Relaxed structures: In0.1875Al0.125Ga0.6875As/Al0.25Ga0.75As on GaAs(001)

Each layer is strained to the substrate's lattice, and an alloy is one quasirandom cell.

A superlattice of the two layers (Al9As48Ga34In5), relaxed in r2SCAN:
96
Lattice="7.9917 0 0 0 7.9917 0 0 0 34.4092" pbc="T T T"
Ga 7.988 3.996 0.732
In 3.999 0 0.779
In 7.988 0 0.771
Ga 3.999 3.996 0.772
As 1.975 3.995 2.183
As 6.016 3.995 2.187
As 1.995 0 2.397
As 5.997 0 2.401
Ga 1.976 2.053 3.693
Ga 6.015 2.053 3.697
Ga 1.975 5.938 3.693
Ga 6.014 5.938 3.694
As 3.994 2.104 5.06
As 3.994 5.889 5.058
As 7.989 5.981 5.149
As 0 2.008 5.152
In 3.994 -0.001 6.573
Ga 0 3.997 6.565
Ga 3.995 3.998 6.562
Al -0.001 7.989 6.584
As 1.998 3.987 7.971
As 5.994 3.995 7.97
As 6.086 0 8.108
As 1.901 7.988 8.109
Al 1.983 2.041 9.448
Ga 1.983 5.936 9.445
Ga 6.008 5.941 9.447
Ga 6.009 2.049 9.451
As 3.993 2.09 10.833
As 3.996 5.905 10.835
As 0.004 2.11 10.869
As 0 5.885 10.87
In 3.997 0.002 12.366
In 7.991 0.001 12.371
Ga 3.997 3.997 12.355
Ga 7.99 3.997 12.395
As 2.008 3.997 13.809
As 5.983 3.998 13.81
As 2 0.002 13.991
As 5.992 0.001 13.992
Ga 2.001 2.044 15.304
Ga 5.99 2.044 15.303
Ga 2.001 5.95 15.304
Ga 5.99 5.95 15.304
As 3.997 2.026 16.721
As 7.991 2.026 16.714
As 3.997 5.968 16.721
As 7.991 5.969 16.714
Al 0.001 0.001 18.1
Ga 3.998 0.001 18.109
Ga 0 3.997 18.147
Ga 3.996 3.997 18.155
As 1.994 0.001 19.524
As 5.998 0.001 19.525
As 1.997 3.997 19.561
As 5.995 3.996 19.558
Al 1.999 1.991 20.949
Al 1.999 6.003 20.949
Ga 5.993 1.993 20.958
Ga 5.993 6.001 20.956
As 0.003 1.995 22.365
As 3.993 1.996 22.366
As 0.002 5.998 22.363
As 3.994 5.997 22.364
Ga 3.999 3.998 23.778
Ga 7.989 3.998 23.777
Ga 3.999 7.991 23.78
Ga 7.989 7.991 23.779
As 1.998 0.003 25.186
As 5.995 0 25.189
As 1.999 3.995 25.192
As 5.994 3.996 25.195
Al 1.996 1.995 26.599
Ga 5.994 1.994 26.603
Ga 1.997 5.998 26.597
Ga 5.995 5.998 26.601
As 0.001 1.984 28.014
As 3.994 1.987 28.009
As 0 6.008 28.014
As 3.996 6.005 28.01
Ga 3.999 0 29.446
Ga 0 3.997 29.398
Ga 3.997 3.996 29.397
Al 0.001 0.001 29.452
As 2 3.996 30.801
As 5.993 3.997 30.799
As 2 0 30.875
As 5.993 7.99 30.873
Al 2.004 2.032 32.246
Ga 5.989 2.033 32.249
Al 2.004 5.96 32.246
Ga 5.989 5.958 32.251
As 0.003 2.082 33.64
As 0.003 5.91 33.641
As 3.994 2.091 33.659
As 3.994 5.901 33.66
